Relaxed structures from a DFT study of Ru substituting for Al at the metastable form of the coincidence interface of RuAl(110) with O-terminated α-quartz SiO2(0001)

They can include metastable forms and reference structures, such as a clean host or a free molecule. Learned potentials proposed many of the starting structures, and made any amorphous part.

A slab (Al65O72Ru67Si30, net moment 6.6 μB), relaxed in r2SCAN with the first 38 atoms held:
234
Lattice="0 8.4365 0 -14.9137 0 0 0 0 36.83" pbc="T T F"
Si -7.109 1.477 15.143
Si -12.149 1.539 15.18
Si -4.589 5.694 15.153
Si -9.642 5.775 15.157
Si -14.53 5.957 15.245
Si -2.191 1.655 15.305
O -5.841 2.028 15.995
O -3.254 6.054 16.011
O -13.243 0.809 16.136
O -10.845 1.827 16.102
O -10.687 4.999 16.139
O -5.65 5.104 16.231
O -13.221 6.101 16.18
O -8.434 6.204 16.172
O -8.008 0.705 16.287
O -0.905 1.721 16.315
O -3.345 1.263 16.419
O -0.666 5.483 16.441
Al -2.251 5.518 17.443
Al -5.066 1.272 17.483
Al -14.29 1.354 17.501
Ru -9.938 3.483 17.603
Ru -6.444 3.463 17.618
Al -10.987 1.09 17.748
Al -8.128 5.328 17.744
Al -11.145 5.762 17.732
Ru -9.379 7.643 17.661
Ru -12.75 7.711 17.687
Ru -3.587 7.673 17.713
Al -8.199 1.656 17.82
Ru -0.695 3.489 17.815
Al -14.022 5.457 17.786
Ru -6.732 7.784 17.778
Al -2.129 1.328 17.915
Ru -3.637 3.45 17.902
Al -5.231 5.747 17.865
Ru -0.716 7.587 17.907
Ru -12.616 3.34 17.99
O -3.821 2.891 6.539
O -10.694 7.767 6.498
O -8.731 2.83 6.587
O -1.265 7.03 6.572
O -6.33 7.068 6.592
O -13.497 3.033 6.665
O -4.758 2.112 7.599
O -12.018 5.123 7.564
O -2.284 6.34 7.618
O -9.63 2.01 7.65
O -7.225 6.279 7.681
O -12.543 6.458 7.763
Si -13.146 3.914 7.93
Si -11.3 7.564 7.98
Si -8.736 3.276 8.14
Si -3.821 3.349 8.089
Si -6.302 7.537 8.137
Si -1.308 7.547 8.104
O -1.893 0.546 8.483
O -12.093 0.376 8.634
O -4.468 4.712 8.589
O -6.962 0.451 8.655
O -9.454 4.585 8.673
O -14.399 4.664 8.664
O -12.455 2.996 9.1
O -7.485 2.981 9.123
O -2.606 3 9.089
O -10.187 7.081 9.073
O -5.051 7.22 9.111
O -0.147 7.214 9.166
Si -12.056 1.57 9.707
Si -2.029 1.614 9.683
Si -4.547 5.822 9.748
Si -6.997 1.593 9.787
Si -14.494 5.814 9.769
Si -9.588 5.758 9.759
O -10.558 1.693 10.327
O -0.613 1.908 10.381
O -8.133 6.031 10.435
O -5.542 1.826 10.46
O -13.072 6.062 10.487
O -3.117 6.084 10.458
O -3.046 1.029 10.809
O -8.037 1.141 10.942
O -13.061 1.204 10.948
O -5.604 5.308 10.861
O -0.61 5.369 10.946
O -10.581 5.28 10.954
Si -9.538 1.323 11.506
Si -4.47 1.254 11.524
Si -7.06 5.506 11.523
Si -14.528 1.447 11.556
Si -12.029 5.562 11.596
Si -2.059 5.598 11.579
O -4.972 8.287 12.148
O -7.488 4.095 12.197
O -2.527 4.18 12.2
O -9.947 8.375 12.236
O -0.191 0.101 12.255
O -12.523 4.219 12.346
O -9.568 2.527 12.596
O -4.301 2.311 12.747
O -14.515 2.571 12.731
O -6.953 6.622 12.694
O -11.962 6.726 12.717
O -1.999 6.704 12.777
Si -8.537 3.542 13.297
Si -3.447 3.536 13.341
Si -5.948 7.715 13.303
Si -10.984 7.83 13.34
Si -13.544 3.64 13.443
Si -1.097 7.883 13.409
O -6.798 0.495 13.923
O -11.862 0.62 13.9
O -4.43 4.652 13.942
O -9.295 4.821 13.919
O -14.431 4.824 14.111
O -2.047 0.527 14.164
O -7.826 2.78 14.526
O -5.089 7.087 14.512
O -2.516 3.05 14.593
O -10.2 7.173 14.587
O -0.128 7.316 14.581
O -12.749 2.947 14.666
Ru -6.614 1.347 19.708
Ru -12.628 1.454 19.654
Ru -3.618 5.541 19.721
Ru -9.619 5.59 19.741
Ru -0.726 5.641 19.748
Ru -0.626 1.334 19.803
Ru -9.633 1.36 19.781
Ru -3.715 1.392 19.79
Al -8.134 3.476 19.765
Ru -12.593 5.537 19.766
Ru -6.674 5.599 19.784
Al -11.116 7.683 19.752
Al -5.129 7.685 19.808
Al -14.214 3.522 19.938
Al -10.998 3.5 19.918
Al -5.221 3.5 19.857
Al -2.125 3.451 19.9
Al -14.033 7.692 19.86
Al -8.156 7.698 19.859
Al -2.239 7.737 19.885
Al -8.109 1.346 21.875
Al -14.08 1.364 21.922
Al -11.136 1.381 21.886
Al -5.176 1.372 21.916
Al -2.178 1.358 21.899
Ru -12.608 3.482 21.936
Ru -9.584 3.465 21.945
Ru -6.668 3.482 21.917
Ru -3.67 3.468 21.935
Al -14.115 5.592 21.899
Al -11.095 5.573 21.899
Al -8.154 5.605 21.902
Al -5.133 5.577 21.878
Al -2.186 5.59 21.921
Ru -12.584 7.69 21.894
Ru -9.649 7.702 21.905
Ru -6.634 7.686 21.919
Ru -3.678 7.693 21.928
Ru -0.674 7.693 21.925
Ru -0.696 3.473 21.983
Ru -12.606 1.356 24.017
Ru -9.622 1.372 24.004
Ru -6.647 1.369 24.022
Ru -3.658 1.362 24.026
Ru -0.694 1.374 24.019
Al -11.118 3.477 24.04
Al -5.151 3.468 24.04
Ru -12.613 5.592 24.004
Ru -9.618 5.579 24.025
Ru -6.633 5.575 24.011
Ru -3.672 5.588 24.031
Ru -0.69 5.576 24.021
Al -14.105 7.694 24.025
Al -11.121 7.691 24.028
Al -8.157 7.69 24.015
Al -5.148 7.696 24.022
Al -2.161 7.689 24.037
Al -14.082 3.473 24.064
Al -8.121 3.476 24.064
Al -2.2 3.477 24.076
Al -8.127 1.342 26.079
Al -14.123 1.361 26.082
Al -11.109 1.395 26.067
Al -5.148 1.37 26.125
Al -14.114 5.589 26.077
Al -11.122 5.556 26.058
Al -8.094 5.6 26.101
Al -5.169 5.569 26.135
Ru -6.628 7.69 26.099
Ru -3.654 7.696 26.128
Al -2.174 1.367 26.158
Ru -12.593 3.474 26.194
Ru -9.556 3.481 26.223
Ru -6.67 3.462 26.209
Ru -3.687 3.47 26.171
Ru -0.686 3.475 26.16
Al -2.189 5.579 26.162
Ru -12.587 7.697 26.178
Ru -9.713 7.688 26.192
Ru -0.67 7.691 26.153
Al -8.127 7.72 28.055
Ru -9.663 1.304 28.197
Ru -12.591 1.405 28.208
Al -14.142 3.474 28.218
Al -2.154 3.487 28.189
Ru -12.579 5.551 28.2
Ru -9.675 5.664 28.181
Al -14.052 7.695 28.224
Al -5.109 7.657 28.163
Al -2.203 7.683 28.176
Ru -0.633 1.33 28.338
Ru -6.654 1.351 28.25
Al -10.952 3.479 28.3
Al -5.217 3.489 28.296
Ru -6.668 5.623 28.336
Ru -3.701 5.553 28.304
Ru -0.618 5.617 28.317
Ru -3.693 1.394 28.355
Ru -8.081 3.482 28.454
Ru -11.298 7.698 28.586
Al -2.181 5.578 30.131
Ru -6.862 7.535 30.14
Al -5.21 0.938 30.234
Al -2.153 1.371 30.163
Al -8.213 1.565 30.226
Al -14.011 5.297 30.244
Ru -9.354 7.705 30.228
Ru -11.134 1.201 30.254
Al -14.015 1.664 30.266
Ru -12.374 3.48 30.29
Al -8.38 5.248 30.268
Ru -11.125 5.774 30.257

A slab (Al65O72Ru67Si30, net moment 6.8 μB), relaxed in r2SCAN with the first 38 atoms held:
234
Lattice="0 8.4365 0 -14.9137 0 0 0 0 36.83" pbc="T T F"
Si -7.109 1.477 15.143
Si -12.149 1.539 15.18
Si -4.589 5.694 15.153
Si -9.642 5.775 15.157
Si -14.53 5.957 15.245
Si -2.191 1.655 15.305
O -5.841 2.028 15.995
O -3.254 6.054 16.011
O -13.243 0.809 16.136
O -10.845 1.827 16.102
O -10.687 4.999 16.139
O -5.65 5.104 16.231
O -13.221 6.101 16.18
O -8.434 6.204 16.172
O -8.008 0.705 16.287
O -0.905 1.721 16.315
O -3.345 1.263 16.419
O -0.666 5.483 16.441
Al -2.251 5.518 17.443
Al -5.066 1.272 17.483
Al -14.29 1.354 17.501
Ru -9.938 3.483 17.603
Ru -6.444 3.463 17.618
Al -10.987 1.09 17.748
Al -8.128 5.328 17.744
Al -11.145 5.762 17.732
Ru -9.379 7.643 17.661
Ru -12.75 7.711 17.687
Ru -3.587 7.673 17.713
Al -8.199 1.656 17.82
Ru -0.695 3.489 17.815
Al -14.022 5.457 17.786
Ru -6.732 7.784 17.778
Al -2.129 1.328 17.915
Ru -3.637 3.45 17.902
Al -5.231 5.747 17.865
Ru -0.716 7.587 17.907
Ru -12.616 3.34 17.99
O -3.821 2.892 6.539
O -10.696 7.764 6.499
O -8.73 2.83 6.587
O -1.264 7.032 6.572
O -6.33 7.068 6.592
O -13.5 3.031 6.667
O -4.758 2.113 7.599
O -12.022 5.123 7.564
O -2.283 6.342 7.617
O -9.628 2.009 7.65
O -7.225 6.28 7.683
O -12.546 6.458 7.764
Si -13.149 3.914 7.931
Si -11.302 7.563 7.98
Si -8.736 3.276 8.14
Si -3.821 3.35 8.089
Si -6.302 7.538 8.137
Si -1.307 7.548 8.104
O -1.893 0.548 8.483
O -12.093 0.377 8.633
O -4.468 4.713 8.588
O -6.962 0.452 8.654
O -9.455 4.584 8.673
O -14.401 4.665 8.665
O -12.458 2.996 9.1
O -7.484 2.982 9.123
O -2.607 3.001 9.09
O -10.189 7.08 9.073
O -5.051 7.221 9.111
O -0.147 7.215 9.167
Si -12.057 1.57 9.707
Si -2.03 1.615 9.683
Si -4.547 5.823 9.748
Si -6.997 1.594 9.787
Si -14.495 5.815 9.769
Si -9.589 5.758 9.759
O -10.56 1.694 10.327
O -0.614 1.909 10.382
O -8.134 6.031 10.435
O -5.543 1.826 10.461
O -13.072 6.062 10.487
O -3.117 6.084 10.458
O -3.046 1.03 10.809
O -8.038 1.142 10.942
O -13.062 1.202 10.948
O -5.605 5.308 10.86
O -0.61 5.371 10.947
O -10.581 5.279 10.955
Si -9.539 1.323 11.506
Si -4.47 1.254 11.524
Si -7.06 5.506 11.522
Si -14.528 1.446 11.556
Si -12.03 5.562 11.596
Si -2.06 5.598 11.58
O -4.973 8.287 12.148
O -7.489 4.095 12.196
O -2.527 4.18 12.2
O -9.948 8.375 12.235
O -0.193 0.1 12.255
O -12.524 4.219 12.346
O -9.568 2.527 12.596
O -4.3 2.311 12.748
O -14.515 2.57 12.732
O -6.953 6.622 12.693
O -11.962 6.725 12.718
O -2 6.704 12.778
Si -8.537 3.542 13.297
Si -3.448 3.535 13.341
Si -5.948 7.715 13.303
Si -10.984 7.83 13.34
Si -13.544 3.64 13.443
Si -1.098 7.883 13.409
O -6.798 0.495 13.923
O -11.862 0.62 13.9
O -4.43 4.652 13.942
O -9.295 4.821 13.919
O -14.431 4.823 14.111
O -2.048 0.527 14.164
O -7.825 2.78 14.526
O -5.089 7.087 14.511
O -2.517 3.05 14.593
O -10.2 7.173 14.587
O -0.129 7.316 14.581
O -12.749 2.947 14.666
Ru -6.612 1.347 19.706
Ru -12.63 1.454 19.654
Ru -3.617 5.541 19.722
Ru -9.618 5.59 19.74
Ru -0.727 5.642 19.749
Ru -0.627 1.336 19.804
Ru -9.633 1.361 19.78
Ru -3.714 1.394 19.791
Al -8.131 3.477 19.764
Ru -12.595 5.54 19.766
Ru -6.673 5.599 19.784
Al -11.114 7.684 19.75
Al -5.126 7.685 19.809
Al -14.214 3.523 19.937
Al -11.003 3.502 19.912
Al -5.219 3.501 19.858
Al -2.125 3.451 19.902
Al -14.036 7.693 19.857
Al -8.154 7.698 19.86
Al -2.238 7.738 19.889
Al -8.108 1.349 21.875
Al -14.083 1.367 21.924
Al -11.141 1.38 21.88
Al -5.174 1.373 21.919
Al -2.174 1.359 21.905
Ru -12.61 3.484 21.936
Ru -9.591 3.466 21.929
Ru -6.664 3.484 21.915
Ru -3.667 3.471 21.935
Al -14.117 5.592 21.902
Al -11.098 5.577 21.895
Al -8.154 5.605 21.904
Al -5.132 5.58 21.884
Al -2.182 5.592 21.928
Ru -12.59 7.691 21.891
Ru -9.649 7.703 21.903
Ru -6.631 7.688 21.921
Ru -3.676 7.695 21.936
Ru -0.671 7.694 21.93
Ru -0.693 3.476 21.983
Ru -12.607 1.371 24.013
Ru -9.634 1.371 23.994
Ru -6.645 1.389 24.031
Ru -3.654 1.374 24.035
Ru -0.687 1.369 24.031
Al -11.11 3.478 24.037
Al -8.146 3.476 24.033
Al -5.141 3.471 24.036
Ru -12.612 5.579 24.003
Ru -9.627 5.581 24.019
Ru -6.635 5.557 24.023
Ru -3.667 5.579 24.042
Ru -0.684 5.583 24.034
Al -14.09 7.694 24.03
Al -11.14 7.692 24.011
Al -8.136 7.692 24.002
Al -5.152 7.695 24.026
Al -2.165 7.69 24.04
Al -14.098 3.475 24.073
Al -2.186 3.477 24.074
Al -8.143 1.34 26.052
Al -5.139 1.34 26.107
Al -14.111 1.372 26.115
Al -11.123 1.386 26.089
Al -14.098 5.581 26.109
Al -11.128 5.571 26.09
Al -8.108 5.611 26.086
Al -5.159 5.603 26.124
Ru -9.673 7.692 26.106
Ru -6.629 7.689 26.123
Ru -3.649 7.695 26.147
Ru -0.672 7.691 26.149
Al -2.173 1.369 26.155
Ru -12.584 3.477 26.162
Ru -9.532 3.485 26.211
Ru -3.735 3.473 26.239
Ru -0.711 3.476 26.184
Al -2.187 5.58 26.159
Ru -12.615 7.698 26.151
Ru -6.646 3.468 26.253
Al -8.219 7.727 28.048
Ru -6.668 1.303 28.191
Ru -9.636 1.369 28.199
Al -14.077 3.478 28.198
Al -2.175 3.474 28.245
Ru -9.628 5.614 28.206
Al -14.079 7.697 28.217
Al -5.071 7.667 28.206
Al -2.171 7.686 28.179
Ru -0.655 1.348 28.349
Ru -12.59 1.39 28.282
Ru -3.705 1.393 28.322
Al -11.001 3.487 28.265
Ru -3.716 5.528 28.295
Ru -12.576 5.573 28.273
Ru -0.641 5.601 28.321
Ru -6.659 5.702 28.326
Al -11.21 7.706 28.278
Ru -7.988 3.489 28.433
Ru -5.322 3.518 28.358
Al -2.202 5.618 30.135
Ru -6.969 7.617 30.135
Al -5.265 1.069 30.209
Al -2.19 1.316 30.17
Al -8.194 1.553 30.225
Ru -9.528 7.709 30.248
Ru -11.032 1.309 30.269
Al -14.048 1.719 30.29
Ru -12.371 3.492 30.326
Al -14.048 5.261 30.266
Al -8.299 5.297 30.287
Ru -11.027 5.683 30.27

A slab (Al65O72Ru67Si30, net moment 5.7 μB), relaxed in r2SCAN with the first 38 atoms held:
234
Lattice="0 8.4365 0 -14.9137 0 0 0 0 36.83" pbc="T T F"
Si -7.109 1.477 15.143
Si -12.149 1.539 15.18
Si -4.589 5.694 15.153
Si -9.642 5.775 15.157
Si -14.53 5.957 15.245
Si -2.191 1.655 15.305
O -5.841 2.028 15.995
O -3.254 6.054 16.011
O -13.243 0.809 16.136
O -10.845 1.827 16.102
O -10.687 4.999 16.139
O -5.65 5.104 16.231
O -13.221 6.101 16.18
O -8.434 6.204 16.172
O -8.008 0.705 16.287
O -0.905 1.721 16.315
O -3.345 1.263 16.419
O -0.666 5.483 16.441
Al -2.251 5.518 17.443
Al -5.066 1.272 17.483
Al -14.29 1.354 17.501
Ru -9.938 3.483 17.603
Ru -6.444 3.463 17.618
Al -10.987 1.09 17.748
Al -8.128 5.328 17.744
Al -11.145 5.762 17.732
Ru -9.379 7.643 17.661
Ru -12.75 7.711 17.687
Ru -3.587 7.673 17.713
Al -8.199 1.656 17.82
Ru -0.695 3.489 17.815
Al -14.022 5.457 17.786
Ru -6.732 7.784 17.778
Al -2.129 1.328 17.915
Ru -3.637 3.45 17.902
Al -5.231 5.747 17.865
Ru -0.716 7.587 17.907
Ru -12.616 3.34 17.99
O -3.821 2.892 6.539
O -10.695 7.761 6.499
O -8.73 2.832 6.587
O -1.262 7.032 6.572
O -6.331 7.066 6.593
O -13.5 3.028 6.669
O -9.628 2.01 7.649
O -4.759 2.114 7.599
O -12.023 5.123 7.56
O -2.282 6.342 7.615
O -7.226 6.278 7.684
O -12.547 6.458 7.766
Si -13.149 3.913 7.931
Si -11.301 7.562 7.981
Si -8.737 3.277 8.14
Si -3.82 3.35 8.089
Si -6.303 7.538 8.138
Si -1.307 7.547 8.104
O -1.894 0.546 8.483
O -12.092 0.377 8.632
O -4.466 4.714 8.589
O -6.963 0.452 8.654
O -9.456 4.584 8.674
O -14.401 4.664 8.665
O -12.457 2.996 9.101
O -7.485 2.982 9.124
O -2.606 3 9.089
O -10.188 7.08 9.073
O -5.051 7.221 9.111
O -0.147 7.214 9.167
Si -12.056 1.57 9.706
Si -2.03 1.614 9.683
Si -4.546 5.823 9.748
Si -6.997 1.593 9.787
Si -14.494 5.814 9.769
Si -9.588 5.758 9.76
O -10.559 1.693 10.327
O -0.613 1.908 10.381
O -8.133 6.031 10.435
O -5.543 1.826 10.46
O -13.072 6.061 10.488
O -3.117 6.086 10.458
O -3.046 1.03 10.81
O -8.037 1.141 10.942
O -13.061 1.202 10.947
O -5.604 5.308 10.861
O -0.61 5.371 10.947
O -10.581 5.28 10.956
Si -9.538 1.323 11.506
Si -4.47 1.254 11.524
Si -7.06 5.505 11.523
Si -14.528 1.446 11.556
Si -12.029 5.562 11.597
Si -2.06 5.599 11.58
O -4.972 8.287 12.148
O -7.488 4.095 12.196
O -2.527 4.18 12.199
O -9.948 8.375 12.236
O -0.192 0.1 12.255
O -12.523 4.219 12.347
O -9.568 2.527 12.596
O -4.301 2.311 12.747
O -14.514 2.571 12.731
O -6.953 6.622 12.694
O -11.963 6.726 12.718
O -1.999 6.704 12.778
Si -8.537 3.542 13.297
Si -3.448 3.536 13.341
Si -5.948 7.715 13.303
Si -10.984 7.83 13.34
Si -13.544 3.64 13.443
Si -1.097 7.883 13.409
O -6.798 0.495 13.923
O -11.862 0.62 13.9
O -4.43 4.652 13.942
O -9.295 4.821 13.919
O -14.431 4.824 14.111
O -2.048 0.527 14.164
O -7.826 2.78 14.526
O -5.09 7.087 14.512
O -2.517 3.05 14.592
O -10.201 7.173 14.587
O -0.129 7.317 14.582
O -12.749 2.947 14.667
Ru -6.612 1.345 19.707
Ru -12.628 1.454 19.654
Ru -3.617 5.541 19.72
Ru -9.619 5.591 19.74
Ru -0.726 5.641 19.749
Ru -0.627 1.334 19.805
Ru -9.633 1.359 19.78
Ru -3.716 1.392 19.791
Al -8.133 3.476 19.764
Ru -12.595 5.538 19.766
Ru -6.674 5.599 19.783
Al -11.116 7.683 19.752
Al -5.127 7.684 19.808
Al -2.125 3.45 19.902
Al -14.215 3.521 19.938
Al -10.998 3.5 19.915
Al -5.221 3.5 19.858
Al -14.034 7.693 19.859
Al -8.156 7.698 19.86
Al -2.238 7.737 19.887
Al -8.109 1.345 21.878
Al -14.082 1.364 21.924
Al -11.136 1.377 21.885
Al -5.177 1.374 21.919
Al -2.176 1.358 21.904
Ru -12.61 3.48 21.931
Ru -9.584 3.462 21.939
Ru -6.669 3.482 21.918
Ru -3.667 3.469 21.937
Al -14.121 5.59 21.898
Al -11.096 5.573 21.893
Al -8.155 5.604 21.899
Al -5.13 5.576 21.875
Al -2.181 5.59 21.922
Ru -12.588 7.688 21.895
Ru -9.648 7.701 21.906
Ru -6.631 7.687 21.919
Ru -3.678 7.694 21.932
Ru -0.673 7.694 21.931
Ru -0.697 3.472 21.985
Ru -12.604 1.362 24.013
Ru -9.627 1.376 24.008
Ru -6.648 1.374 24.027
Ru -3.657 1.365 24.028
Ru -0.69 1.368 24.03
Al -11.121 3.474 24.029
Al -5.151 3.469 24.036
Ru -12.617 5.581 23.992
Ru -9.625 5.572 24.018
Ru -6.631 5.576 24.002
Ru -3.665 5.588 24.026
Ru -0.687 5.58 24.034
Al -14.097 7.693 24.031
Al -11.124 7.69 24.022
Al -8.146 7.693 24.006
Al -5.148 7.699 24.031
Al -2.168 7.691 24.046
Al -14.09 3.47 24.064
Al -8.122 3.476 24.068
Al -2.194 3.475 24.082
Al -14.108 1.365 26.111
Al -11.121 1.369 26.093
Al -8.132 1.361 26.086
Al -5.149 1.375 26.124
Al -14.093 5.579 26.107
Al -11.151 5.58 26.059
Al -8.096 5.606 26.073
Al -5.157 5.581 26.108
Ru -12.618 7.695 26.146
Ru -9.649 7.681 26.135
Ru -6.629 7.697 26.113
Ru -3.664 7.7 26.147
Al -2.178 1.369 26.162
Ru -12.584 3.464 26.159
Ru -9.582 3.495 26.21
Ru -6.67 3.487 26.221
Ru -3.695 3.473 26.174
Ru -0.685 3.475 26.17
Al -2.196 5.58 26.168
Ru -0.678 7.688 26.154
Al -8.132 7.737 28.09
Ru -9.661 1.338 28.226
Ru -6.646 1.381 28.246
Al -14.088 3.469 28.195
Al -2.167 3.486 28.194
Ru -9.607 5.595 28.215
Al -5.154 7.644 28.2
Al -14.067 7.686 28.217
Al -2.201 7.682 28.184
Ru -0.651 1.337 28.337
Ru -12.587 1.376 28.291
Al -11.014 3.471 28.268
Al -5.205 3.497 28.313
Ru -12.554 5.554 28.262
Ru -6.695 5.6 28.334
Ru -3.724 5.56 28.307
Ru -0.632 5.606 28.316
Al -11.21 7.672 28.257
Ru -3.706 1.385 28.358
Ru -8.11 3.472 28.431
Al -2.189 5.58 30.132
Al -5.211 0.925 30.238
Al -8.189 1.394 30.235
Al -2.163 1.365 30.169
Al -14.037 5.264 30.248
Ru -9.561 7.634 30.201
Ru -6.913 7.552 30.209
Ru -11.093 1.226 30.298
Al -14.064 1.676 30.29
Ru -12.39 3.475 30.321
Ru -8.304 5.345 30.271
Ru -10.989 5.527 30.302
